Relaxed point defects in MgLi2SnSe4 (P21)

Each is one defect in a periodic cell, named by the atoms that it adds and removes. Nearby atoms may have rearranged, and its site needn't be the most stable one. Unless it was free, the lattice is the bulk crystal's, which may come from another functional.

Se in place of one Li atom (Li11Mg6Se25Sn6, charge -3), loosely relaxed in r2SCAN+rVV10:
48
Lattice="7.1724 -6.7691 0.0155 -0.0404 -6.7691 8.4071 -7.132 -6.7691 -8.4226" pbc="T T T"
Se -5.977 -8.025 -6.528
Se -1.483 -10.852 -6.272
Sn -0.812 -13.321 -5.959
Se 1.607 -12.358 -4.721
Se -2.439 -7.515 -4.269
Se -2.194 -14.458 -4.198
Se -4.758 -11.282 -4.064
Li -2.538 -10.049 -4.102
Se 2.005 -10.207 -3.684
Se 1.493 -14.585 -2.328
Se 1.344 -6.989 -2.255
Li -1.12 -6.669 -2.255
Li -0.873 -13.577 -2.249
Se -1.44 -11.17 -2.167
Sn -5.912 -10.304 -2.076
Se -1.256 -4.107 -2.122
Sn 0.698 -9.683 -1.327
Mg -2.289 -16.911 -0.138
Se -2.268 -14.329 -0.092
Mg 2.394 -13.667 -0.121
Se -2.322 -7.783 -0.103
Mg 2.475 -6.678 -0.066
Mg -4.803 -13.715 -0.029
Mg -2.506 -10.431 -0.044
Se 2.433 -4.096 0.017
Mg 4.847 -10.068 0.087
Se 2.604 -11.206 0.184
Se -5.004 -11.13 0.232
Se 4.898 -7.493 0.207
Se 1.181 -14.409 2.013
Li 1.153 -10.242 2.034
Se 1.232 -7.665 1.985
Sn -1.182 -6.874 2.035
Se -1.294 -11.021 2.126
Se -1.143 -4.343 2.081
Sn -1.2 -13.577 2.162
Li 1.23 -3.699 2.319
Li 0.901 -16.931 2.378
Li 2.461 -13.366 4.007
Se 4.785 -14.431 4.081
Se 2.446 -10.822 4.121
Li -2.647 -10.218 4.185
Li 4.905 -10.193 4.166
Li 2.493 -7.027 4.155
Sn 1.176 -10.297 6.213
Se 1.25 -7.718 6.224
Li 5.985 -13.736 6.307
Se 5.973 -11.132 6.269

Se in place of one Li atom (Li11Mg6Se25Sn6, charge -2, atomic moments summing to 0.7 μB), loosely relaxed in r2SCAN+rVV10:
48
Lattice="7.1724 -6.7691 0.0155 -0.0404 -6.7691 8.4071 -7.132 -6.7691 -8.4226" pbc="T T T"
Se -6.463 -8.44 -7.019
Se -1.481 -10.881 -6.257
Sn -0.961 -13.43 -6.146
Se 1.634 -12.932 -5.384
Se 2.349 -10.813 -4.387
Se -2.258 -14.369 -4.208
Se -2.481 -7.399 -4.197
Li -2.368 -9.905 -4.088
Se -4.618 -11.048 -4.019
Se 1.406 -14.352 -2.155
Li -1.029 -13.552 -2.152
Se 1.19 -7.478 -2.16
Se -1.191 -11.022 -2.135
Sn -5.921 -10.088 -2.131
Li -1.175 -6.708 -2.143
Sn 1.277 -10.128 -2.01
Se -1.165 -4.125 -2.011
Mg -2.341 -16.867 -0.079
Se -2.394 -14.268 0.03
Mg -2.393 -10.293 -0.04
Se -2.379 -7.688 0.021
Mg 2.271 -6.771 -0.028
Se 2.414 -4.199 -0.042
Mg 2.344 -13.58 0.076
Se -4.902 -10.955 0.069
Se 4.71 -7.441 0.092
Mg 4.985 -10.006 0.185
Mg -4.92 -13.57 0.258
Se 2.59 -11.04 0.257
Li 0.874 -16.932 2.091
Se -1.175 -10.975 2.079
Se 1.157 -7.607 2.13
Se 1.155 -14.403 2.169
Sn -1.212 -13.52 2.229
Li 1.219 -10.162 2.189
Sn -1.285 -6.902 2.21
Se -1.199 -4.394 2.235
Li 1.262 -3.885 2.32
Li 2.407 -13.454 4.227
Li -2.359 -10.31 4.184
Li 4.794 -10.109 4.229
Li 2.497 -6.795 4.185
Se 4.734 -14.515 4.266
Se 2.389 -10.922 4.283
Li 6.015 -13.6 6.339
Se 5.998 -10.985 6.299
Sn 1.181 -10.039 6.284
Se 1.328 -7.504 6.277

Se in place of one Li atom (Li11Mg6Se25Sn6, charge -4, atomic moments summing to 0.7 μB), loosely relaxed in r2SCAN+rVV10:
48
Lattice="7.1724 -6.7691 0.0155 -0.0404 -6.7691 8.4071 -7.132 -6.7691 -8.4226" pbc="T T T"
Se -5.769 -8.058 -6.345
Se -1.547 -10.653 -6.239
Sn -0.795 -13.3 -6.018
Se 1.671 -12.348 -4.709
Se -2.182 -14.464 -4.158
Se -2.461 -7.441 -4.235
Li -2.619 -9.967 -4.114
Se -4.78 -11.318 -4.046
Se 2.07 -10.17 -3.663
Se 1.5 -14.6 -2.314
Li -0.852 -13.514 -2.29
Se 1.256 -6.95 -2.298
Se -1.43 -11.09 -2.204
Li -1.175 -6.651 -2.224
Se -1.263 -4.114 -2.152
Sn -5.93 -10.323 -2.069
Sn 0.731 -9.663 -1.361
Mg -2.286 -16.826 -0.116
Se -2.254 -14.238 -0.134
Mg 2.393 -13.731 -0.097
Se -2.31 -7.807 -0.084
Mg 2.453 -6.731 -0.134
Mg -4.826 -13.766 0.047
Mg -2.509 -10.471 -0.047
Mg 4.801 -10.119 0.045
Se 2.467 -4.147 -0.031
Se 4.815 -7.595 0.078
Se 2.579 -11.279 0.191
Se -5.016 -11.147 0.245
Se 1.177 -14.438 2.036
Li 1.151 -10.239 2.005
Se 1.24 -7.65 1.985
Sn -1.166 -6.853 2.033
Se -1.276 -11.032 2.113
Se -1.13 -4.323 2.059
Sn -1.212 -13.606 2.17
Li 1.29 -3.716 2.269
Li 0.857 -16.961 2.421
Li 2.454 -13.374 4.004
Se 4.795 -14.418 4.074
Se 2.441 -10.82 4.093
Li -2.623 -10.215 4.164
Li 4.909 -10.168 4.182
Li 2.527 -7.069 4.204
Sn 1.178 -10.344 6.206
Li 5.972 -13.754 6.306
Se 5.953 -11.139 6.302
Se 1.241 -7.756 6.274

Se in place of one Mg atom (Li12Mg5Se25Sn6, charge +2), relaxed in r2SCAN+rVV10:
48
Lattice="7.1724 -6.7691 0.0155 -0.0404 -6.7691 8.4071 -7.132 -6.7691 -8.4226" pbc="T T T"
Sn -1.303 -13.482 -6.364
Se -5.997 -7.66 -6.363
Se -1.258 -10.976 -6.301
Se -2.325 -14.432 -4.327
Se -2.402 -7.613 -4.26
Se -4.736 -10.912 -4.157
Li -2.359 -10.105 -4.189
Li -4.718 -6.705 -4.188
Se 2.429 -10.992 -4.13
Li -1.149 -13.466 -2.331
Se -1.178 -10.973 -2.151
Sn -6.014 -10.06 -2.22
Li -1.142 -6.831 -2.184
Se 1.206 -14.307 -2.115
Sn 1.213 -10.128 -2.142
Se 1.26 -7.594 -2.12
Se -1.201 -4.243 -2.148
Mg -2.349 -17.011 -0.069
Se -2.279 -14.369 -0.055
Se 4.792 -7.587 -0.087
Se -4.836 -13.554 0.034
Mg 2.325 -13.501 0.035
Se -4.872 -10.822 0.027
Mg 4.8 -10.205 -0.02
Mg -2.29 -10.144 -0.045
Se -2.392 -7.562 -0.004
Se 2.323 -10.917 0.051
Mg 2.282 -6.885 0.075
Se 2.372 -4.257 0.071
Se 1.143 -14.404 2.107
Se -1.312 -10.959 2.134
Se -1.303 -4.213 2.114
Sn -1.196 -13.471 2.225
Li 1.082 -10.144 2.211
Se 1.146 -7.596 2.236
Sn -1.246 -6.749 2.166
Li 1.1 -3.572 2.18
Li 1.072 -16.938 2.324
Se 4.744 -14.352 4.201
Li 2.372 -13.517 4.192
Li 4.752 -10.174 4.2
Li -2.445 -10.08 4.209
Li 2.483 -6.638 4.18
Se 2.374 -10.953 4.26
Li 5.98 -13.518 6.209
Se 5.957 -11 6.254
Sn 1.168 -10.344 6.316
Se 1.296 -7.645 6.377

Se in place of one Mg atom (Li12Mg5Se25Sn6, charge -2), loosely relaxed in r2SCAN+rVV10:
48
Lattice="7.1724 -6.7691 0.0155 -0.0404 -6.7691 8.4071 -7.132 -6.7691 -8.4226" pbc="T T T"
Se -1.431 -11.078 -6.253
Sn -1.342 -13.614 -6.158
Se -6.15 -7.732 -6.205
Li -4.706 -6.564 -4.501
Se -4.769 -11.001 -4.313
Se -2.411 -7.565 -4.291
Se 2.409 -10.866 -4.216
Li -2.441 -10.072 -4.197
Se -2.551 -14.446 -4.146
Se 1.242 -14.154 -2.359
Sn -5.985 -9.93 -2.427
Li -1.099 -6.791 -2.271
Se -1.143 -11.009 -2.189
Se -1.157 -4.255 -2.174
Li -1.194 -13.582 -2.146
Sn 1.27 -10.213 -2.121
Se 1.266 -7.67 -2.054
Se -4.756 -10.143 -0.22
Mg -2.292 -16.936 -0.082
Mg -2.218 -10.134 -0.087
Se 2.428 -4.301 -0.117
Se -2.355 -14.399 -0.044
Mg 2.304 -13.992 -0.025
Se 2.373 -11.188 0.007
Mg 4.814 -10.293 -0.04
Se 4.766 -7.684 0.021
Se -2.236 -7.512 0.002
Mg 2.337 -6.846 0.073
Se -5.356 -12.498 0.977
Sn -1.249 -13.578 2.046
Li 1.22 -3.493 1.962
Li 0.967 -17.137 2.119
Se -1.25 -11.007 2.072
Li 1.156 -10.251 2.135
Se -1.22 -4.205 2.124
Se 1.132 -14.437 2.205
Se 1.2 -7.649 2.214
Sn -1.168 -6.745 2.198
Se 4.846 -14.358 4.247
Li 2.405 -13.624 4.246
Se 2.349 -11.11 4.186
Li 4.694 -10.206 4.232
Li -2.388 -10.131 4.164
Li 2.23 -6.754 4.436
Se 6.037 -11.02 6.246
Sn 1.193 -10.096 6.168
Li 6.222 -13.603 6.351
Se 1.382 -7.684 6.62

Se in place of one Mg atom (Li12Mg5Se25Sn6, charge -4), relaxed in r2SCAN+rVV10:
48
Lattice="7.1724 -6.7691 0.0155 -0.0404 -6.7691 8.4071 -7.132 -6.7691 -8.4226" pbc="T T T"
Se -1.382 -10.947 -6.197
Se 0.398 -14.496 -6.045
Li -4.877 -6.551 -4.712
Se -4.799 -10.993 -4.28
Se -2.518 -7.492 -4.322
Li -2.46 -9.999 -4.239
Se 2.49 -10.853 -4.135
Se -2.461 -14.464 -3.75
Se 1.375 -14.141 -2.335
Sn -5.96 -9.918 -2.348
Li -1.192 -6.914 -2.303
Se -1.041 -4.451 -2.255
Se -1.106 -10.922 -2.213
Li -1.004 -13.451 -2.111
Sn 1.321 -10.122 -2.071
Se 1.153 -7.584 -2.027
Se 4.705 -7.941 -0.756
Mg 4.825 -10.345 -0.217
Se -2.22 -14.275 -0.098
Se -4.729 -10.205 -0.135
Mg -2.203 -10.112 -0.097
Se -2.231 -7.513 -0.056
Se 2.458 -4.273 -0.082
Mg -2.274 -16.83 0.021
Mg 2.333 -14.109 0.029
Se 2.362 -11.232 0.034
Mg 2.58 -6.877 0.001
Se -5.471 -12.893 1.236
Se -1.282 -4.184 2.04
Li 1.138 -3.362 1.98
Li 1.02 -17.332 2.127
Sn -1.213 -13.549 2.083
Se -1.22 -10.949 2.09
Li 1.23 -10.163 2.139
Sn -1.124 -6.741 2.149
Se 1.316 -7.546 2.161
Sn 4.988 -6.788 2.223
Se 1.179 -14.42 2.289
Se 4.926 -14.355 4.243
Se 2.434 -11.121 4.165
Li -2.323 -10.112 4.245
Li 2.475 -13.639 4.33
Li 4.771 -10.137 4.275
Li 2.375 -6.819 4.486
Sn 1.245 -10.151 6.154
Li -0.893 -6.787 6.238
Se 6.054 -11.005 6.34
Se 1.334 -7.726 6.543

Se in place of one Mg atom (Li12Mg5Se25Sn6, charge +1, atomic moments summing to 0.7 μB), relaxed in r2SCAN+rVV10:
48
Lattice="7.1724 -6.7691 0.0155 -0.0404 -6.7691 8.4071 -7.132 -6.7691 -8.4226" pbc="T T T"
Sn -1.38 -13.46 -6.291
Se -1.267 -10.954 -6.295
Se -6.166 -7.757 -6.287
Se -2.376 -7.587 -4.347
Li -4.692 -6.691 -4.295
Se -2.392 -14.385 -4.235
Se 2.413 -10.969 -4.185
Li -2.383 -10.077 -4.208
Se -4.734 -10.943 -4.139
Li -1.061 -13.444 -2.307
Se 1.3 -14.286 -2.197
Se -1.171 -10.936 -2.172
Sn -5.935 -10.053 -2.152
Sn 1.223 -10.127 -2.169
Li -1.142 -6.878 -2.241
Se 1.276 -7.588 -2.122
Se -1.213 -4.311 -2.135
Mg -2.302 -16.885 -0.066
Se -2.133 -14.299 -0.106
Mg 2.346 -13.546 0.002
Se 2.332 -10.942 0.017
Se -4.821 -10.798 0.03
Mg -2.317 -10.158 -0.046
Mg 4.803 -10.218 -0.019
Se -2.348 -7.558 -0.011
Se 4.731 -7.6 -0.022
Se 2.398 -4.206 0.038
Se -4.983 -13.936 0.077
Mg 2.261 -6.825 0.074
Se 1.229 -14.354 2.139
Sn -1.133 -13.459 2.132
Se -1.253 -10.932 2.118
Se -1.324 -4.227 2.133
Li 1.097 -16.9 2.212
Li 1.128 -10.126 2.193
Se 1.161 -7.561 2.24
Sn -1.248 -6.762 2.178
Li 1.098 -3.625 2.206
Se 4.778 -14.406 4.218
Li 2.425 -13.505 4.22
Li -2.426 -10.147 4.197
Li 4.761 -10.13 4.235
Se 2.386 -10.962 4.256
Li 2.402 -6.66 4.299
Li 5.835 -13.433 6.271
Se 5.994 -10.938 6.273
Sn 1.138 -10.328 6.288
Se 1.054 -7.684 6.414

Se in place of one Mg atom (Li12Mg5Se25Sn6, charge -1, atomic moments summing to 0.6 μB), loosely relaxed in r2SCAN+rVV10:
48
Lattice="7.1724 -6.7691 0.0155 -0.0404 -6.7691 8.4071 -7.132 -6.7691 -8.4226" pbc="T T T"
Se -1.311 -11.061 -6.244
Sn -1.401 -13.597 -6.124
Se -6.232 -7.831 -6.106
Li -4.686 -6.67 -4.382
Se -4.75 -10.965 -4.257
Se 2.457 -10.941 -4.281
Se -2.349 -7.556 -4.297
Li -2.408 -10.051 -4.225
Se -2.578 -14.417 -4.105
Se 1.253 -14.192 -2.288
Sn -5.976 -9.965 -2.335
Li -1.058 -6.769 -2.279
Se -1.134 -11.007 -2.232
Sn 1.269 -10.211 -2.221
Li -1.177 -13.569 -2.143
Se 1.304 -7.672 -2.117
Se -1.139 -4.227 -2.145
Se -4.736 -10.428 -0.172
Se -2.311 -14.406 -0.052
Mg -2.203 -10.133 -0.119
Se 2.434 -4.284 -0.055
Mg -2.266 -16.939 -0.047
Mg 2.338 -13.781 -0.021
Se 2.362 -11.086 -0.045
Mg 4.814 -10.249 -0.032
Se 4.757 -7.646 0.043
Se -2.265 -7.523 -0.046
Mg 2.307 -6.854 0.053
Se -5.506 -12.889 0.731
Sn -1.207 -13.568 2.03
Li 1.159 -3.622 2.044
Li 1.061 -16.991 2.07
Se -1.256 -11.004 2.051
Li 1.136 -10.211 2.134
Se -1.287 -4.224 2.136
Se 1.2 -14.379 2.172
Se 1.171 -7.614 2.206
Sn -1.218 -6.763 2.179
Se 4.806 -14.381 4.227
Li 2.42 -13.532 4.224
Se 2.341 -11.016 4.223
Li -2.36 -10.145 4.161
Li 4.701 -10.17 4.258
Li 2.227 -6.703 4.403
Li 6.122 -13.587 6.326
Se 6.024 -11.017 6.26
Sn 1.206 -10.094 6.251
Se 1.315 -7.619 6.608

Li in place of one Se atom (Li13Mg6Se23Sn6, charge +3), loosely relaxed in r2SCAN+rVV10:
48
Lattice="7.1724 -6.7691 0.0155 -0.0404 -6.7691 8.4071 -7.132 -6.7691 -8.4226" pbc="T T T"
Se -6.122 -7.54 -6.387
Sn -1.301 -13.44 -6.169
Se -1.383 -10.898 -6.161
Li -4.792 -8.098 -4.385
Se -2.554 -14.32 -4.221
Se -4.751 -10.801 -4.216
Se -2.445 -7.261 -4.201
Li -2.551 -4.659 -4.205
Li -2.344 -9.861 -4.042
Se 1.123 -14.392 -2.256
Li -1.241 -13.599 -2.186
Sn -6.124 -10.165 -2.216
Se 1.279 -7.427 -2.075
Li -1.129 -6.596 -2.127
Se -1.192 -4.049 -2.106
Se -1.168 -10.937 -2.027
Sn 0.793 -9.683 -1.202
Se -2.501 -7.569 -0.158
Se -2.481 -14.364 -0.051
Mg 2.165 -13.709 -0.089
Mg -4.985 -13.595 -0.099
Se 2.5 -11.08 -0.095
Se -4.949 -11.012 -0.072
Mg -2.336 -16.97 -0.022
Mg -2.562 -10.163 0.015
Mg 4.887 -10.003 0.061
Se 4.718 -7.454 0.054
Mg 2.308 -6.632 0.153
Se 2.32 -4.073 0.212
Li 0.877 -16.927 1.858
Se 0.924 -7.875 1.933
Sn -1.277 -13.565 2.048
Sn -1.434 -6.806 2.05
Se 1.097 -14.439 2.098
Se -1.257 -11.007 2.062
Li 1.287 -10.545 2.13
Se 5.765 -11.057 2.196
Li 0.909 -3.327 2.239
Se 4.666 -14.668 4.042
Li 2.257 -6.641 4.014
Li 2.401 -13.635 4.111
Li -0.449 -9.294 4.08
Li 4.62 -10.082 4.259
Se 2.29 -11.126 4.378
Se 1.139 -7.637 6.124
Li 5.845 -13.645 6.171
Se 5.841 -11.086 6.255
Sn 1.238 -10.163 6.417

Li in place of one Se atom (Li13Mg6Se23Sn6, charge -1), loosely relaxed in r2SCAN+rVV10:
48
Lattice="7.1724 -6.7691 0.0155 -0.0404 -6.7691 8.4071 -7.132 -6.7691 -8.4226" pbc="T T T"
Se -6.249 -7.899 -6.434
Sn -1.306 -13.521 -6.236
Se -1.299 -10.97 -6.237
Li -3.618 -5.065 -4.933
Li -4.903 -8.207 -4.364
Se -2.576 -14.293 -4.253
Se -2.484 -7.325 -4.331
Li -2.441 -10.068 -4.096
Se -4.849 -10.707 -4.043
Sn 1.292 -10.34 -2.553
Se 1.223 -13.952 -2.369
Li -1.209 -13.392 -2.262
Se 1.188 -7.668 -2.161
Li -1.129 -6.812 -2.175
Se -1.268 -10.874 -2.06
Se -1.151 -4.181 -2.095
Sn -5.912 -9.871 -1.739
Mg -2.35 -17.077 -0.086
Se -2.32 -14.451 -0.056
Mg 2.245 -13.388 -0.139
Se 2.331 -10.835 -0.079
Mg 4.745 -10.077 -0.05
Se -2.494 -7.601 -0.043
Se 4.673 -7.481 -0.011
Mg 2.148 -6.869 -0.009
Mg -2.383 -10.23 0.115
Se 2.323 -4.232 0.131
Mg -4.797 -13.631 0.184
Se -4.394 -11.378 1.141
Li 0.877 -16.794 1.6
Se 1.215 -14.375 2.044
Sn -1.156 -13.516 2.039
Se -0.954 -10.985 2.104
Se 5.695 -10.973 2.14
Li 1.376 -10.046 2.122
Sn -1.432 -6.73 2.124
Se 1.007 -7.479 2.224
Li 0.942 -3.651 2.288
Se 4.62 -14.438 4.172
Li -1.134 -9.666 4.18
Li 2.262 -13.445 4.268
Se 2.326 -10.912 4.331
Li 4.696 -10.041 4.294
Li 2.261 -6.451 4.264
Li 5.92 -13.431 6.223
Se 5.948 -10.927 6.231
Sn 1.218 -10.087 6.402
Se 1.2 -7.533 6.384

Li in place of one Se atom (Li13Mg6Se23Sn6, charge -3, atomic moments summing to 1.3 μB), relaxed in r2SCAN+rVV10:
48
Lattice="7.1724 -6.7691 0.0155 -0.0404 -6.7691 8.4071 -7.132 -6.7691 -8.4226" pbc="T T T"
Sn -1.554 -13.381 -6.33
Se -1.191 -10.745 -6.098
Se -6.229 -7.476 -6.116
Se -5.039 -11.118 -4.153
Li -2.588 -10.146 -4.075
Se -2.591 -7.589 -4.113
Li -4.924 -6.539 -4.105
Se -2.37 -14.143 -4.021
Se 2.389 -10.776 -3.852
Li -1.088 -7.157 -2.224
Se -1.287 -11.13 -2.104
Sn -6.063 -10.214 -2.074
Se -1.043 -4.595 -2.061
Se 1.182 -14.46 -1.972
Li -1.171 -13.572 -1.983
Sn 0.942 -9.733 -1.866
Se 3.976 -8.062 -1.444
Mg 4.521 -10.254 -0.281
Se -2.358 -7.781 -0.175
Se -2.603 -14.323 -0.029
Mg -2.379 -10.361 0.003
Mg 2.394 -13.759 0.137
Se 2.166 -11.205 0.066
Se -4.919 -10.996 0.1
Mg -2.368 -16.832 0.179
Mg -5.024 -13.601 0.21
Se 2.352 -4.238 0.265
Mg 3.114 -6.762 0.453
Sn -0.814 -6.613 1.706
Se 5.492 -10.733 2.05
Se 1.557 -7.806 2.112
Sn -1.2 -13.662 2.249
Se -1.363 -11.032 2.219
Li 1.065 -10.304 2.22
Li 0.791 -3.245 2.296
Li 1.197 -16.84 2.41
Se 1.556 -14.271 2.483
Li 3.465 -12.57 3.104
Se -2.024 -7.537 3.777
Se 2.434 -10.729 4.419
Li -2.297 -10.165 4.374
Li 4.798 -9.826 4.364
Li 2.318 -6.951 4.392
Li 2.802 -15.055 4.598
Li 5.85 -13.548 6.055
Se 5.831 -11.013 6.442
Sn 1.161 -10.222 6.482
Se 0.988 -7.683 6.507

Li in place of one Se atom (Li13Mg6Se23Sn6, charge -2, atomic moments summing to 0.7 μB), relaxed in r2SCAN+rVV10:
48
Lattice="7.1724 -6.7691 0.0155 -0.0404 -6.7691 8.4071 -7.132 -6.7691 -8.4226" pbc="T T T"
Sn -1.596 -13.327 -6.38
Se -6.285 -7.481 -6.168
Se -1.206 -10.722 -6.078
Se -2.425 -14.233 -4.127
Se -4.984 -11.066 -4.139
Li -2.57 -10.095 -4.054
Li -4.954 -6.6 -4.125
Se -2.568 -7.547 -4.018
Se 2.381 -10.845 -3.821
Li -0.922 -7.182 -2.22
Li -1.228 -13.615 -2.063
Se -1.29 -11.152 -2.116
Sn -6.042 -10.19 -2.066
Se -0.954 -4.618 -2.141
Se 1.171 -14.436 -1.97
Sn 0.941 -9.794 -1.851
Se 4.019 -8.127 -1.388
Mg 4.58 -10.379 -0.359
Se -2.308 -7.72 -0.167
Se -2.563 -14.263 0.017
Mg -2.371 -10.382 -0.009
Mg 2.352 -13.741 0.15
Se 2.199 -11.182 0.134
Se -4.904 -10.966 0.11
Mg -2.322 -16.776 0.175
Mg -5.007 -13.58 0.206
Se 2.404 -4.181 0.187
Mg 3.084 -6.695 0.383
Se 5.695 -10.988 1.946
Sn -1.046 -6.763 1.857
Se 1.336 -7.592 2.029
Se -1.34 -10.933 2.218
Li 1.064 -10.185 2.22
Sn -1.213 -13.588 2.313
Li 0.923 -3.252 2.262
Li 1.189 -16.915 2.427
Se 1.507 -14.344 2.471
Li 3.266 -12.648 3.217
Se -2.139 -7.542 3.956
Se 2.459 -10.644 4.337
Li 4.886 -9.925 4.299
Li -2.337 -10.212 4.385
Li 2.297 -6.872 4.359
Li 2.689 -15.142 4.645
Li 5.886 -13.527 6.216
Se 5.855 -10.992 6.446
Sn 1.208 -10.162 6.424
Se 1.039 -7.634 6.468

Li in place of one Se atom (Li13Mg6Se23Sn6, charge -4, atomic moments summing to 2 μB), relaxed in r2SCAN+rVV10:
48
Lattice="7.1724 -6.7691 0.0155 -0.0404 -6.7691 8.4071 -7.132 -6.7691 -8.4226" pbc="T T T"
Sn -1.486 -13.398 -6.34
Se -1.095 -10.767 -6.087
Se -6.16 -7.47 -6.128
Se -5.027 -11.057 -4.17
Se -2.583 -7.656 -4.162
Li -2.55 -10.203 -4.099
Li -4.876 -6.516 -4.11
Se -2.372 -14.159 -4.043
Se 2.399 -10.737 -3.843
Li -1.214 -7.027 -2.249
Se -1.273 -11.165 -2.102
Sn -6.078 -10.214 -2.08
Se -1.136 -4.551 -2.117
Se 1.188 -14.447 -1.994
Li -1.189 -13.618 -1.981
Sn 0.947 -9.73 -1.839
Se 3.932 -8.025 -1.41
Mg 4.517 -10.259 -0.328
Se -2.328 -7.79 -0.164
Se -2.637 -14.371 -0.037
Mg -2.365 -10.365 -0.013
Mg 2.414 -13.775 0.106
Mg -5.053 -13.565 0.137
Se 2.171 -11.224 0.084
Se -4.903 -10.961 0.097
Mg -2.402 -16.894 0.245
Se 2.434 -4.375 0.53
Mg 3.112 -6.824 0.574
Sn -0.763 -6.617 1.714
Se 5.524 -10.725 2.013
Sn -1.202 -13.703 2.204
Se -1.389 -11.071 2.204
Se 1.525 -7.932 2.176
Li 1.073 -10.418 2.307
Li 0.824 -3.234 2.29
Li 1.253 -16.829 2.401
Se 1.565 -14.281 2.444
Li 3.511 -12.521 2.983
Se -2.039 -7.509 3.76
Li 4.659 -9.853 4.317
Li -2.292 -10.121 4.351
Li 2.32 -6.872 4.37
Se 2.388 -10.908 4.462
Li 2.795 -14.97 4.62
Li 5.796 -13.476 6.05
Se 5.799 -10.943 6.435
Se 0.955 -7.474 6.423
Sn 1.169 -10.155 6.592

Mg in place of one Se atom (Li12Mg7Se23Sn6, charge +2), relaxed in r2SCAN+rVV10:
48
Lattice="7.1724 -6.7691 0.0155 -0.0404 -6.7691 8.4071 -7.132 -6.7691 -8.4226" pbc="T T T"
Se -6.038 -7.388 -6.31
Sn -1.293 -13.44 -6.204
Se -1.349 -10.896 -6.244
Li -4.851 -8.098 -4.289
Se -2.466 -14.294 -4.195
Se -4.778 -10.71 -4.227
Li -2.328 -10.047 -4.075
Se -2.465 -7.38 -4.056
Sn 1.505 -10.33 -2.613
Li -1.151 -13.456 -2.192
Se -0.984 -10.958 -2.215
Li -0.741 -6.919 -2.177
Sn -5.97 -10.099 -2.112
Se 1.529 -7.772 -2.128
Mg -3.518 -5.888 -2.124
Se -1.231 -4.227 -2.105
Se 1.318 -14.271 -1.968
Se 2.496 -11.171 -0.152
Mg -2.186 -10.153 -0.181
Mg -4.927 -13.524 -0.061
Se -2.405 -7.527 -0.11
Se 2.291 -4.138 -0.054
Mg -2.399 -16.911 -0.032
Se -2.442 -14.301 0.033
Se -4.695 -10.916 -0.048
Se 4.777 -7.483 0.025
Mg 2.305 -6.759 0.026
Mg 4.834 -10.056 0.05
Mg 2.231 -13.721 0.405
Li 0.979 -17.017 1.917
Li 1.056 -3.224 2.041
Se -1.252 -10.921 2.069
Li 1.187 -10.135 2.051
Se 1.126 -7.562 2.129
Sn -1.224 -6.652 2.099
Sn -1.348 -13.432 2.177
Se -1.276 -4.127 2.158
Se 0.948 -14.506 2.403
Se 4.604 -14.311 4.013
Se 2.358 -10.907 4.168
Li -2.139 -9.95 4.168
Li 4.729 -10.029 4.244
Li 2.329 -6.555 4.161
Li 2.301 -13.373 4.259
Li 5.856 -13.523 6.15
Sn 1.179 -10.073 6.17
Se 1.103 -7.542 6.216
Se 5.963 -10.926 6.304

Mg in place of one Se atom (Li12Mg7Se23Sn6, charge +4), loosely relaxed in r2SCAN+rVV10:
48
Lattice="7.1724 -6.7691 0.0155 -0.0404 -6.7691 8.4071 -7.132 -6.7691 -8.4226" pbc="T T T"
Se -1.421 -10.825 -6.286
Se -6.087 -7.333 -6.266
Sn -1.321 -13.35 -6.186
Li -4.778 -8.113 -4.359
Se -4.744 -10.707 -4.257
Se -2.514 -14.123 -4.151
Li -2.327 -9.9 -4.167
Se -2.393 -7.295 -4.167
Li -0.595 -6.717 -2.385
Se -1.129 -11.146 -2.295
Sn -6.01 -10.123 -2.194
Se -1.233 -4.185 -2.206
Li -1.089 -13.731 -2.119
Mg -3.402 -6.028 -2.135
Se 1.383 -14.284 -2.042
Se 1.609 -7.825 -2.046
Sn 0.806 -10.036 -1.279
Se 2.641 -11.327 -0.16
Mg -2.447 -10.282 -0.228
Se -2.323 -7.606 -0.218
Mg -2.424 -16.898 -0.098
Mg -5.013 -13.544 -0.052
Mg 4.936 -9.938 -0.062
Se -2.497 -14.282 -0.023
Se -4.879 -10.917 -0.021
Se 4.768 -7.399 0.031
Mg 2.346 -6.586 0.118
Se 2.232 -4.014 0.083
Mg 2.284 -14.073 0.342
Se -0.925 -10.936 1.734
Li 0.918 -17.098 2.041
Sn -1.26 -13.452 2.032
Se 5.765 -10.929 2.107
Se 1.099 -7.61 2.066
Sn -1.257 -6.682 2.061
Li 0.924 -3.178 2.147
Se 0.979 -14.575 2.397
Li 1.445 -10.146 2.353
Se 4.615 -14.453 3.937
Li -1.753 -9.984 3.914
Li 2.377 -13.434 4.098
Li 2.24 -6.542 4.13
Li 4.743 -9.863 4.213
Se 2.493 -11.012 4.427
Li 5.798 -13.476 6.078
Se 5.913 -10.871 6.203
Se 1.046 -7.514 6.198
Sn 1.184 -10.024 6.271
